Relaxed surfaces of BaTiO3 (P4mm)

Miller indices refer to the conventional cell with roughly a = 4.0 Å, c = 4.1 Å. A slab's termination, or an adsorbate's site, needn't be the most stable one. Unless it was free, the lattice is the bulk crystal's, which may come from another functional.

A (210) slab (6 Ba, 18 O and 6 Ti atoms), relaxed in r2SCAN+rVV10 with the first 15 atoms held:
30
Lattice="4.0651 0 0 0 8.8711 0 0 0 27.3324" pbc="T T F"
O 1.96 0 11.448
Ti 2.102 4.436 11.448
O 3.939 4.436 11.448
O 1.96 2.661 12.336
Ba 0.002 7.097 12.336
Ti 2.102 0.887 13.223
O 3.939 0.887 13.223
O 1.96 5.323 13.223
Ba 0.002 3.548 14.11
O 1.96 7.984 14.11
O 1.96 1.774 14.997
Ti 2.102 6.21 14.997
O 3.939 6.21 14.997
Ba 0.002 0 15.884
O 1.96 4.436 15.884
O 1.969 6.925 8.1
Ba 0 5.311 8.741
O 1.944 3.632 9.735
Ti 2.066 7.747 9.651
O 3.97 8.074 9.66
Ba 0 1.8 10.605
O 1.975 6.222 10.624
Ti 2.093 2.533 16.663
O 1.959 7.158 16.691
O 3.932 2.791 16.816
O 1.923 1.037 17.634
Ba 4.06 5.384 17.85
Ti 2.102 7.917 18.422
O 3.927 8.064 18.419
O 1.964 6.357 19.21

A (210) slab (18 Ba, 54 O and 18 Ti atoms), relaxed in r2SCAN+rVV10 with the first 34 atoms held:
90
Lattice="8.1302 0 0 0 8.8711 0 0 0 31.768" pbc="T T F"
O 1.96 2.661 13.223
O 6.025 2.661 13.223
Ba 0.002 7.097 13.223
Ba 4.067 7.097 13.223
Ti 2.102 0.887 14.11
O 3.939 0.887 14.11
Ti 6.168 0.887 14.11
O 8.004 0.887 14.11
O 1.96 5.323 14.11
O 6.025 5.323 14.11
Ba 0.002 3.548 14.997
Ba 4.067 3.548 14.997
O 1.96 7.984 14.997
O 6.025 7.984 14.997
O 1.96 1.774 15.884
O 6.025 1.774 15.884
Ti 2.102 6.21 15.884
O 3.939 6.21 15.884
Ti 6.168 6.21 15.884
O 8.004 6.21 15.884
Ba 0.002 0 16.771
Ba 4.067 0 16.771
O 1.96 4.436 16.771
O 6.025 4.436 16.771
Ti 2.102 2.661 17.658
O 3.939 2.661 17.658
Ti 6.168 2.661 17.658
O 8.004 2.661 17.658
O 1.96 7.097 17.658
O 6.025 7.097 17.658
O 1.96 0.887 18.545
O 6.025 0.887 18.545
Ba 0.002 5.323 18.545
Ba 4.067 5.323 18.545
O 6.952 2.403 7.715
O 1.363 3.544 7.894
Ba 7.955 8.826 7.929
O 4.053 2.825 8.586
O 6.172 7.008 8.883
O 1.833 7.066 8.867
Ti 5.816 2.418 8.987
Ti 2.258 2.603 8.977
O 1.713 0.877 9.497
Ba 0.049 5.212 9.511
Ba 4.029 5.508 9.463
O 6.064 0.785 9.727
O 6.134 3.583 10.421
Ti 2.056 7.928 10.414
Ti 6.147 7.828 10.497
O 1.987 3.518 10.56
O 3.909 7.95 10.557
O 8.004 7.951 10.616
O 1.963 6.153 11.435
Ba 8.119 1.704 11.534
O 5.965 6.157 11.469
Ba 4.046 1.662 11.569
O 3.958 4.402 12.289
O 7.993 4.428 12.303
O 6.009 0.012 12.404
O 1.961 0.051 12.358
Ti 6.17 4.449 12.354
Ti 2.13 4.473 12.351
O 1.944 3.536 19.364
O 6.026 3.497 19.41
Ti 6.195 7.947 19.417
Ti 2.105 7.971 19.414
O 3.928 7.992 19.465
O 8.023 8.017 19.479
Ba 4.054 1.844 20.234
Ba 8.111 1.887 20.199
O 1.9 6.263 20.299
O 6.028 6.267 20.333
O 6.052 0.031 21.208
O 3.939 4.469 21.152
O 7.974 4.47 21.211
Ti 2.082 4.591 21.271
O 2.068 8.836 21.347
Ti 6.122 4.491 21.354
O 1.999 2.763 22.041
O 5.778 2.671 22.27
Ba 8.094 6.912 22.305
Ba 4.114 7.208 22.257
Ti 6.323 0.946 22.791
Ti 1.751 1.131 22.781
O 2.107 5.411 22.885
O 5.899 5.354 22.901
O 8.118 0.723 23.182
Ba 3.889 3.594 23.839
O 5.428 0.004 23.874
O 2.887 1.145 24.053
